Relaxed structures from a DFT study of atomic F adsorbed on Mo(110) precovered with 3.6 F per nm²

They can include metastable forms and reference structures, such as a clean host or a free molecule. Learned potentials proposed many of the starting structures, and made any amorphous part.

A slab (F4Mo64), relaxed in rev-vdW-DF2 with the first 32 atoms held:
68
Lattice="10.9074 0 0 -3.6358 10.2836 0 0 0 22.5" pbc="T T F"
Mo 0 0 6
Mo 2.727 0 6
Mo 5.454 0 6
Mo 8.181 0 6
Mo -0.909 2.571 6
Mo 1.818 2.571 6
Mo 4.545 2.571 6
Mo 7.272 2.571 6
Mo -1.818 5.142 6
Mo 0.909 5.142 6
Mo 3.636 5.142 6
Mo 6.363 5.142 6
Mo -2.727 7.713 6
Mo 0 7.713 6
Mo 2.727 7.713 6
Mo 5.454 7.713 6
Mo 0.909 1.285 8.226
Mo 3.636 1.285 8.226
Mo 6.363 1.285 8.226
Mo 9.089 1.285 8.226
Mo 0 3.856 8.226
Mo 2.727 3.856 8.226
Mo 5.454 3.856 8.226
Mo 8.181 3.856 8.226
Mo -0.909 6.427 8.226
Mo 1.818 6.427 8.226
Mo 4.545 6.427 8.226
Mo 7.272 6.427 8.226
Mo -1.818 8.998 8.226
Mo 0.909 8.998 8.226
Mo 3.636 8.998 8.226
Mo 6.363 8.998 8.226
Mo 0.922 5.132 10.441
Mo 6.376 5.132 10.441
Mo -0.896 10.273 10.441
Mo 4.558 10.274 10.441
Mo -0.909 2.57 10.469
Mo 1.83 2.569 10.475
Mo 4.545 2.57 10.469
Mo 7.284 2.569 10.475
Mo -1.813 5.13 10.475
Mo 3.641 5.13 10.475
Mo -2.727 7.712 10.469
Mo 0.012 7.711 10.475
Mo 2.727 7.712 10.469
Mo 5.466 7.711 10.475
Mo -3.631 10.272 10.475
Mo 1.823 10.272 10.475
Mo 0.963 1.246 12.546
Mo 6.416 1.246 12.546
Mo -0.855 6.388 12.546
Mo 4.598 6.388 12.546
Mo 3.711 1.243 12.648
Mo 9.164 1.242 12.648
Mo 0.065 3.799 12.648
Mo 5.519 3.799 12.648
Mo 2.611 3.937 12.646
Mo 8.065 3.937 12.646
Mo 1.892 6.384 12.648
Mo 7.347 6.384 12.648
Mo -1.753 8.941 12.648
Mo 3.701 8.941 12.648
Mo 0.793 9.079 12.646
Mo 6.247 9.079 12.646
F 3.877 3.043 14.109
F 9.331 3.043 14.109
F 2.06 8.184 14.109
F 7.513 8.184 14.109

A slab (F4Mo64), relaxed in rev-vdW-DF2 with the first 32 atoms held:
68
Lattice="10.9074 0 0 -3.6358 10.2836 0 0 0 22.5" pbc="T T F"
Mo 0 0 6
Mo 2.727 0 6
Mo 5.454 0 6
Mo 8.181 0 6
Mo -0.909 2.571 6
Mo 1.818 2.571 6
Mo 4.545 2.571 6
Mo 7.272 2.571 6
Mo -1.818 5.142 6
Mo 0.909 5.142 6
Mo 3.636 5.142 6
Mo 6.363 5.142 6
Mo -2.727 7.713 6
Mo 0 7.713 6
Mo 2.727 7.713 6
Mo 5.454 7.713 6
Mo 0.909 1.285 8.226
Mo 3.636 1.285 8.226
Mo 6.363 1.285 8.226
Mo 9.089 1.285 8.226
Mo 0 3.856 8.226
Mo 2.727 3.856 8.226
Mo 5.454 3.856 8.226
Mo 8.181 3.856 8.226
Mo -0.909 6.427 8.226
Mo 1.818 6.427 8.226
Mo 4.545 6.427 8.226
Mo 7.272 6.427 8.226
Mo -1.818 8.998 8.226
Mo 0.909 8.998 8.226
Mo 3.636 8.998 8.226
Mo 6.363 8.998 8.226
Mo 8.184 0.007 10.472
Mo 10.898 0 10.464
Mo -0.9 2.571 10.464
Mo 1.816 2.564 10.471
Mo 4.536 2.573 10.455
Mo 7.271 2.589 10.469
Mo 0.91 5.125 10.469
Mo 3.644 5.139 10.455
Mo 6.365 5.147 10.472
Mo 9.08 5.142 10.463
Mo -2.718 7.712 10.464
Mo -0.002 7.706 10.473
Mo 2.719 7.716 10.455
Mo 5.452 7.73 10.468
Mo -0.908 10.267 10.469
Mo 1.826 10.28 10.455
Mo 0.998 1.257 12.615
Mo 3.696 1.274 12.58
Mo 6.303 1.298 12.579
Mo 9.002 1.315 12.616
Mo 2.801 3.817 12.642
Mo 8.273 3.764 12.639
Mo 5.381 3.897 12.642
Mo -0.092 3.95 12.64
Mo -0.819 6.399 12.617
Mo 1.877 6.417 12.58
Mo 4.485 6.439 12.58
Mo 7.182 6.457 12.615
Mo 6.455 8.906 12.639
Mo 0.983 8.957 12.643
Mo 3.562 9.038 12.643
Mo -1.91 9.091 12.64
F 1.171 3.06 14.1
F 7.01 4.654 14.101
F -0.649 8.2 14.101
F 5.193 9.796 14.1

A slab (F4Mo64), relaxed in rev-vdW-DF2 with the first 32 atoms held:
68
Lattice="10.9074 0 0 -3.6358 10.2836 0 0 0 22.5" pbc="T T F"
Mo 0 0 6
Mo 2.727 0 6
Mo 5.454 0 6
Mo 8.181 0 6
Mo -0.909 2.571 6
Mo 1.818 2.571 6
Mo 4.545 2.571 6
Mo 7.272 2.571 6
Mo -1.818 5.142 6
Mo 0.909 5.142 6
Mo 3.636 5.142 6
Mo 6.363 5.142 6
Mo -2.727 7.713 6
Mo 0 7.713 6
Mo 2.727 7.713 6
Mo 5.454 7.713 6
Mo 0.909 1.285 8.226
Mo 3.636 1.285 8.226
Mo 6.363 1.285 8.226
Mo 9.089 1.285 8.226
Mo 0 3.856 8.226
Mo 2.727 3.856 8.226
Mo 5.454 3.856 8.226
Mo 8.181 3.856 8.226
Mo -0.909 6.427 8.226
Mo 1.818 6.427 8.226
Mo 4.545 6.427 8.226
Mo 7.272 6.427 8.226
Mo -1.818 8.998 8.226
Mo 0.909 8.998 8.226
Mo 3.636 8.998 8.226
Mo 6.363 8.998 8.226
Mo 3.65 5.146 10.447
Mo 8.179 0.006 10.474
Mo -0.907 2.571 10.47
Mo 1.817 2.564 10.468
Mo 4.55 2.569 10.457
Mo 7.282 2.577 10.46
Mo -1.812 5.138 10.473
Mo 0.922 5.129 10.461
Mo 6.376 5.146 10.474
Mo -2.709 7.699 10.475
Mo 0.009 7.703 10.481
Mo 2.722 7.715 10.462
Mo 5.446 7.731 10.456
Mo -0.91 10.268 10.465
Mo 1.822 10.278 10.455
Mo 7.257 10.282 10.457
Mo 1.002 1.248 12.616
Mo 3.714 1.264 12.577
Mo 6.31 1.317 12.608
Mo 9.003 1.336 12.618
Mo 2.765 3.823 12.63
Mo 5.404 3.843 12.587
Mo 8.258 3.782 12.644
Mo -0.014 3.897 12.619
Mo 1.86 6.395 12.583
Mo 4.579 6.385 12.596
Mo 7.156 6.495 12.624
Mo 6.454 8.929 12.638
Mo 0.982 8.954 12.649
Mo 3.556 9.024 12.621
Mo -1.914 9.098 12.628
Mo -0.777 6.331 12.674
F 1.2 3.005 14.123
F 8.419 5.633 14.09
F -0.666 8.184 14.087
F 5.208 9.832 14.095

A slab (F4Mo64), relaxed in rev-vdW-DF2 with the first 32 atoms held:
68
Lattice="10.9074 0 0 -3.6358 10.2836 0 0 0 22.5" pbc="T T F"
Mo 0 0 6
Mo 2.727 0 6
Mo 5.454 0 6
Mo 8.181 0 6
Mo -0.909 2.571 6
Mo 1.818 2.571 6
Mo 4.545 2.571 6
Mo 7.272 2.571 6
Mo -1.818 5.142 6
Mo 0.909 5.142 6
Mo 3.636 5.142 6
Mo 6.363 5.142 6
Mo -2.727 7.713 6
Mo 0 7.713 6
Mo 2.727 7.713 6
Mo 5.454 7.713 6
Mo 0.909 1.285 8.226
Mo 3.636 1.285 8.226
Mo 6.363 1.285 8.226
Mo 9.089 1.285 8.226
Mo 0 3.856 8.226
Mo 2.727 3.856 8.226
Mo 5.454 3.856 8.226
Mo 8.181 3.856 8.226
Mo -0.909 6.427 8.226
Mo 1.818 6.427 8.226
Mo 4.545 6.427 8.226
Mo 7.272 6.427 8.226
Mo -1.818 8.998 8.226
Mo 0.909 8.998 8.226
Mo 3.636 8.998 8.226
Mo 6.363 8.998 8.226
Mo -1.811 5.145 10.437
Mo -0.008 7.719 10.439
Mo 1.817 10.276 10.437
Mo 2.728 0.001 10.455
Mo -0.897 2.567 10.476
Mo 1.829 2.57 10.482
Mo 4.559 2.569 10.455
Mo 7.275 2.569 10.464
Mo 0.921 5.133 10.495
Mo 3.644 5.136 10.48
Mo 6.369 5.13 10.455
Mo 2.739 7.704 10.495
Mo 5.459 7.703 10.482
Mo 8.18 7.711 10.455
Mo -3.619 10.271 10.451
Mo 4.553 10.274 10.476
Mo 0.963 1.246 12.648
Mo 6.436 1.241 12.636
Mo 9.17 1.229 12.562
Mo 3.672 1.262 12.565
Mo 8.246 3.802 12.636
Mo -0.122 3.899 12.629
Mo 5.401 3.894 12.626
Mo -0.87 6.402 12.612
Mo 7.306 6.4 12.566
Mo 1.714 6.501 12.612
Mo -1.849 9.02 12.585
Mo 0.947 8.97 12.612
Mo 6.419 8.961 12.648
Mo 3.555 9.099 12.629
Mo 2.844 3.747 12.679
Mo 4.687 6.353 12.679
F 6.652 3.009 14.109
F 1.158 3.069 14.112
F 2.949 5.624 14.084
F 4.765 8.169 14.112

A slab (F5Mo64), relaxed in rev-vdW-DF2 with the first 32 atoms held:
69
Lattice="10.9074 0 0 -3.6358 10.2836 0 0 0 22.5" pbc="T T F"
Mo 0 0 6
Mo 2.727 0 6
Mo 5.454 0 6
Mo 8.181 0 6
Mo -0.909 2.571 6
Mo 1.818 2.571 6
Mo 4.545 2.571 6
Mo 7.272 2.571 6
Mo -1.818 5.142 6
Mo 0.909 5.142 6
Mo 3.636 5.142 6
Mo 6.363 5.142 6
Mo -2.727 7.713 6
Mo 0 7.713 6
Mo 2.727 7.713 6
Mo 5.454 7.713 6
Mo 0.909 1.285 8.226
Mo 3.636 1.285 8.226
Mo 6.363 1.285 8.226
Mo 9.089 1.285 8.226
Mo 0 3.856 8.226
Mo 2.727 3.856 8.226
Mo 5.454 3.856 8.226
Mo 8.181 3.856 8.226
Mo -0.909 6.427 8.226
Mo 1.818 6.427 8.226
Mo 4.545 6.427 8.226
Mo 7.272 6.427 8.226
Mo -1.818 8.998 8.226
Mo 0.909 8.998 8.226
Mo 3.636 8.998 8.226
Mo 6.363 8.998 8.226
Mo -0.9 2.565 10.45
Mo 2.726 0.001 10.476
Mo 5.44 -0.001 10.458
Mo 1.834 2.573 10.454
Mo 4.549 2.572 10.469
Mo 7.279 2.559 10.472
Mo -1.804 5.139 10.472
Mo 0.925 5.15 10.467
Mo 3.64 5.142 10.469
Mo 6.383 5.128 10.474
Mo -0.003 7.726 10.458
Mo 2.745 7.7 10.472
Mo 5.454 7.709 10.469
Mo 8.181 7.708 10.469
Mo 4.543 10.266 10.467
Mo 7.275 10.268 10.454
Mo 0.87 1.312 12.614
Mo 3.566 1.33 12.616
Mo 6.455 1.254 12.623
Mo 9.165 1.286 12.567
Mo 0.025 3.784 12.568
Mo 5.428 3.892 12.602
Mo -0.848 6.35 12.623
Mo 7.23 6.439 12.602
Mo 1.683 6.485 12.631
Mo 1.003 8.931 12.637
Mo -1.884 9.049 12.616
Mo 3.536 9.106 12.631
Mo 2.816 3.788 12.652
Mo 8.287 3.78 12.686
Mo 4.674 6.336 12.679
Mo 6.457 8.936 12.653
F 6.653 3.035 14.116
F 2.957 5.635 14.093
F 8.447 5.571 14.115
F 4.762 8.188 14.093
F -0.245 9.813 14.104

A slab (F5Mo64), relaxed in rev-vdW-DF2 with the first 32 atoms held:
69
Lattice="10.9074 0 0 -3.6358 10.2836 0 0 0 22.5" pbc="T T F"
Mo 0 0 6
Mo 2.727 0 6
Mo 5.454 0 6
Mo 8.181 0 6
Mo -0.909 2.571 6
Mo 1.818 2.571 6
Mo 4.545 2.571 6
Mo 7.272 2.571 6
Mo -1.818 5.142 6
Mo 0.909 5.142 6
Mo 3.636 5.142 6
Mo 6.363 5.142 6
Mo -2.727 7.713 6
Mo 0 7.713 6
Mo 2.727 7.713 6
Mo 5.454 7.713 6
Mo 0.909 1.285 8.226
Mo 3.636 1.285 8.226
Mo 6.363 1.285 8.226
Mo 9.089 1.285 8.226
Mo 0 3.856 8.226
Mo 2.727 3.856 8.226
Mo 5.454 3.856 8.226
Mo 8.181 3.856 8.226
Mo -0.909 6.427 8.226
Mo 1.818 6.427 8.226
Mo 4.545 6.427 8.226
Mo 7.272 6.427 8.226
Mo -1.818 8.998 8.226
Mo 0.909 8.998 8.226
Mo 3.636 8.998 8.226
Mo 6.363 8.998 8.226
Mo 1.806 2.565 10.445
Mo 0.921 5.147 10.445
Mo 5.449 0 10.498
Mo 8.167 0.003 10.462
Mo 10.895 0.011 10.452
Mo -0.906 2.572 10.453
Mo 4.545 2.558 10.467
Mo 7.275 2.56 10.459
Mo 3.633 5.141 10.453
Mo -1.818 5.155 10.467
Mo 6.359 5.152 10.459
Mo -2.722 7.713 10.498
Mo -0.007 7.718 10.49
Mo 2.739 7.702 10.452
Mo 5.468 7.71 10.462
Mo -0.902 10.279 10.49
Mo 0.999 1.229 12.635
Mo 9.018 1.299 12.622
Mo 2.814 3.849 12.6
Mo 8.103 3.827 12.551
Mo -0.087 3.864 12.6
Mo 5.531 3.886 12.551
Mo 4.616 6.415 12.622
Mo 1.727 6.483 12.636
Mo 3.604 9.011 12.591
Mo 6.394 8.986 12.59
Mo 6.425 1.218 12.687
Mo 3.581 1.481 12.663
Mo -0.854 6.233 12.663
Mo 7.21 6.495 12.687
Mo 0.987 8.839 12.674
Mo -1.896 9.158 12.675
F -0.228 2.141 14.099
F 2.955 5.572 14.099
F 4.944 1.135 14.233
F -2.216 6.582 14.232
F -0.454 9 14.213

A slab (F5Mo64), relaxed in rev-vdW-DF2 with the first 32 atoms held:
69
Lattice="10.9074 0 0 -3.6358 10.2836 0 0 0 22.5" pbc="T T F"
Mo 0 0 6
Mo 2.727 0 6
Mo 5.454 0 6
Mo 8.181 0 6
Mo -0.909 2.571 6
Mo 1.818 2.571 6
Mo 4.545 2.571 6
Mo 7.272 2.571 6
Mo -1.818 5.142 6
Mo 0.909 5.142 6
Mo 3.636 5.142 6
Mo 6.363 5.142 6
Mo -2.727 7.713 6
Mo 0 7.713 6
Mo 2.727 7.713 6
Mo 5.454 7.713 6
Mo 0.909 1.285 8.226
Mo 3.636 1.285 8.226
Mo 6.363 1.285 8.226
Mo 9.089 1.285 8.226
Mo 0 3.856 8.226
Mo 2.727 3.856 8.226
Mo 5.454 3.856 8.226
Mo 8.181 3.856 8.226
Mo -0.909 6.427 8.226
Mo 1.818 6.427 8.226
Mo 4.545 6.427 8.226
Mo 7.272 6.427 8.226
Mo -1.818 8.998 8.226
Mo 0.909 8.998 8.226
Mo 3.636 8.998 8.226
Mo 6.363 8.998 8.226
Mo -0.001 0.005 10.44
Mo -1.81 5.131 10.43
Mo 3.629 5.137 10.431
Mo 1.831 10.265 10.438
Mo 8.188 0.001 10.479
Mo -0.899 2.583 10.467
Mo 1.818 2.568 10.466
Mo 4.554 2.57 10.472
Mo 7.276 2.577 10.466
Mo 0.908 5.132 10.475
Mo 6.365 5.146 10.485
Mo -2.723 7.71 10.482
Mo -0.002 7.706 10.473
Mo 2.73 7.714 10.473
Mo 5.452 7.724 10.499
Mo -0.906 10.268 10.471
Mo 3.699 1.239 12.567
Mo 9.108 1.227 12.57
Mo 0.993 1.253 12.622
Mo 6.346 1.331 12.635
Mo 2.784 3.81 12.636
Mo 8.228 3.796 12.644
Mo -0.128 3.945 12.636
Mo 5.331 3.899 12.618
Mo -0.873 6.396 12.638
Mo 1.922 6.396 12.576
Mo 4.516 6.409 12.645
Mo 7.349 6.372 12.569
Mo -1.909 9.1 12.636
Mo 3.506 9.123 12.645
Mo 0.97 8.948 12.654
Mo 6.448 8.987 12.688
F 1.138 3.032 14.09
F 6.589 3.05 14.131
F 6.023 7.207 14.074
F -0.654 8.19 14.107
F 5.123 9.794 14.144

A slab (F5Mo64), relaxed in rev-vdW-DF2 with the first 32 atoms held:
69
Lattice="10.9074 0 0 -3.6358 10.2836 0 0 0 22.5" pbc="T T F"
Mo 0 0 6
Mo 2.727 0 6
Mo 5.454 0 6
Mo 8.181 0 6
Mo -0.909 2.571 6
Mo 1.818 2.571 6
Mo 4.545 2.571 6
Mo 7.272 2.571 6
Mo -1.818 5.142 6
Mo 0.909 5.142 6
Mo 3.636 5.142 6
Mo 6.363 5.142 6
Mo -2.727 7.713 6
Mo 0 7.713 6
Mo 2.727 7.713 6
Mo 5.454 7.713 6
Mo 0.909 1.285 8.226
Mo 3.636 1.285 8.226
Mo 6.363 1.285 8.226
Mo 9.089 1.285 8.226
Mo 0 3.856 8.226
Mo 2.727 3.856 8.226
Mo 5.454 3.856 8.226
Mo 8.181 3.856 8.226
Mo -0.909 6.427 8.226
Mo 1.818 6.427 8.226
Mo 4.545 6.427 8.226
Mo 7.272 6.427 8.226
Mo -1.818 8.998 8.226
Mo 0.909 8.998 8.226
Mo 3.636 8.998 8.226
Mo 6.363 8.998 8.226
Mo -0.898 2.562 10.426
Mo 4.535 2.567 10.438
Mo 3.637 5.13 10.447
Mo -2.727 7.723 10.439
Mo 5.465 7.716 10.447
Mo 0.011 0.009 10.472
Mo 2.723 0.003 10.456
Mo 8.19 0.001 10.475
Mo 1.812 2.558 10.471
Mo 7.276 2.573 10.491
Mo 0.912 5.133 10.477
Mo 6.364 5.142 10.472
Mo 9.09 5.137 10.491
Mo 0.009 7.697 10.485
Mo 2.745 7.699 10.474
Mo 1.836 10.28 10.485
Mo 3.715 1.208 12.648
Mo 6.247 1.329 12.609
Mo 9.138 1.268 12.649
Mo 0.778 1.377 12.637
Mo 0.031 3.812 12.647
Mo 8.277 3.787 12.589
Mo 2.835 3.863 12.553
Mo 5.45 3.872 12.645
Mo 7.257 6.425 12.646
Mo -0.988 6.522 12.611
Mo 4.503 6.455 12.571
Mo -1.717 8.945 12.646
Mo 6.389 8.892 12.555
Mo 0.887 9.014 12.582
Mo 1.898 6.346 12.689
Mo 3.742 8.95 12.689
F 7.505 0.448 14.105
F 2.037 0.494 14.1
F 7.032 4.668 14.109
F 0.265 5.638 14.106
F 2.065 8.175 14.126

A slab (F5Mo64), relaxed in rev-vdW-DF2 with the first 32 atoms held:
69
Lattice="10.9074 0 0 -3.6358 10.2836 0 0 0 22.5" pbc="T T F"
Mo 0 0 6
Mo 2.727 0 6
Mo 5.454 0 6
Mo 8.181 0 6
Mo -0.909 2.571 6
Mo 1.818 2.571 6
Mo 4.545 2.571 6
Mo 7.272 2.571 6
Mo -1.818 5.142 6
Mo 0.909 5.142 6
Mo 3.636 5.142 6
Mo 6.363 5.142 6
Mo -2.727 7.713 6
Mo 0 7.713 6
Mo 2.727 7.713 6
Mo 5.454 7.713 6
Mo 0.909 1.285 8.226
Mo 3.636 1.285 8.226
Mo 6.363 1.285 8.226
Mo 9.089 1.285 8.226
Mo 0 3.856 8.226
Mo 2.727 3.856 8.226
Mo 5.454 3.856 8.226
Mo 8.181 3.856 8.226
Mo -0.909 6.427 8.226
Mo 1.818 6.427 8.226
Mo 4.545 6.427 8.226
Mo 7.272 6.427 8.226
Mo -1.818 8.998 8.226
Mo 0.909 8.998 8.226
Mo 3.636 8.998 8.226
Mo 6.363 8.998 8.226
Mo 7.278 2.578 10.44
Mo 8.169 0.008 10.482
Mo 10.896 0.018 10.478
Mo 1.809 2.57 10.466
Mo 4.545 2.554 10.463
Mo 9.992 2.58 10.476
Mo 0.916 5.139 10.467
Mo 3.633 5.139 10.47
Mo -1.815 5.162 10.469
Mo 6.359 5.152 10.455
Mo -2.723 7.715 10.462
Mo -0.007 7.716 10.466
Mo 2.722 7.695 10.459
Mo 5.458 7.715 10.46
Mo -0.9 10.28 10.466
Mo 1.818 10.275 10.467
Mo 1.006 1.197 12.637
Mo 6.354 1.316 12.636
Mo 3.528 1.376 12.646
Mo 2.808 3.83 12.615
Mo 5.509 3.839 12.583
Mo 8.122 3.841 12.577
Mo -0.088 3.891 12.623
Mo -0.817 6.33 12.643
Mo 4.595 6.371 12.625
Mo 1.72 6.517 12.641
Mo 7.17 6.489 12.645
Mo -1.921 9.033 12.623
Mo 1.037 8.979 12.622
Mo 3.66 9.003 12.596
Mo 6.388 8.969 12.597
Mo 8.954 1.367 12.68
F 4.79 0.489 14.115
F -0.265 2.067 14.096
F 2.98 5.643 14.109
F -2.064 7.221 14.105
F 5.189 9.835 14.123

A slab (F4Mo64), relaxed in rev-vdW-DF2 with the first 32 atoms held:
68
Lattice="10.9074 0 0 -3.6358 10.2836 0 0 0 22.5" pbc="T T F"
Mo 0 0 6
Mo 2.727 0 6
Mo 5.454 0 6
Mo 8.181 0 6
Mo -0.909 2.571 6
Mo 1.818 2.571 6
Mo 4.545 2.571 6
Mo 7.272 2.571 6
Mo -1.818 5.142 6
Mo 0.909 5.142 6
Mo 3.636 5.142 6
Mo 6.363 5.142 6
Mo -2.727 7.713 6
Mo 0 7.713 6
Mo 2.727 7.713 6
Mo 5.454 7.713 6
Mo 0.909 1.285 8.226
Mo 3.636 1.285 8.226
Mo 6.363 1.285 8.226
Mo 9.089 1.285 8.226
Mo 0 3.856 8.226
Mo 2.727 3.856 8.226
Mo 5.454 3.856 8.226
Mo 8.181 3.856 8.226
Mo -0.909 6.427 8.226
Mo 1.818 6.427 8.226
Mo 4.545 6.427 8.226
Mo 7.272 6.427 8.226
Mo -1.818 8.998 8.226
Mo 0.909 8.998 8.226
Mo 3.636 8.998 8.226
Mo 6.363 8.998 8.226
Mo -0.001 0.018 10.467
Mo 2.736 0 10.464
Mo 8.172 0.003 10.454
Mo -0.907 2.577 10.472
Mo 1.809 2.571 10.464
Mo 4.545 2.554 10.468
Mo 7.28 2.568 10.455
Mo 0.918 5.142 10.464
Mo 3.634 5.136 10.472
Mo 6.354 5.145 10.455
Mo -1.818 5.159 10.468
Mo -2.725 7.719 10.473
Mo -0.009 7.713 10.464
Mo 2.728 7.695 10.467
Mo 5.462 7.71 10.454
Mo 1.816 10.277 10.473
Mo 1 1.193 12.639
Mo 6.436 1.246 12.642
Mo 9.016 1.324 12.642
Mo 3.543 1.379 12.64
Mo 2.816 3.827 12.615
Mo 5.514 3.843 12.579
Mo -0.089 3.886 12.616
Mo 8.12 3.87 12.579
Mo -0.816 6.335 12.639
Mo 4.618 6.389 12.642
Mo 1.726 6.52 12.639
Mo 7.198 6.468 12.642
Mo -1.909 9.027 12.616
Mo 1 8.97 12.616
Mo 3.696 8.986 12.579
Mo 6.302 9.011 12.579
F 4.804 0.489 14.102
F -0.264 2.082 14.1
F 2.99 5.631 14.1
F -2.076 7.227 14.101
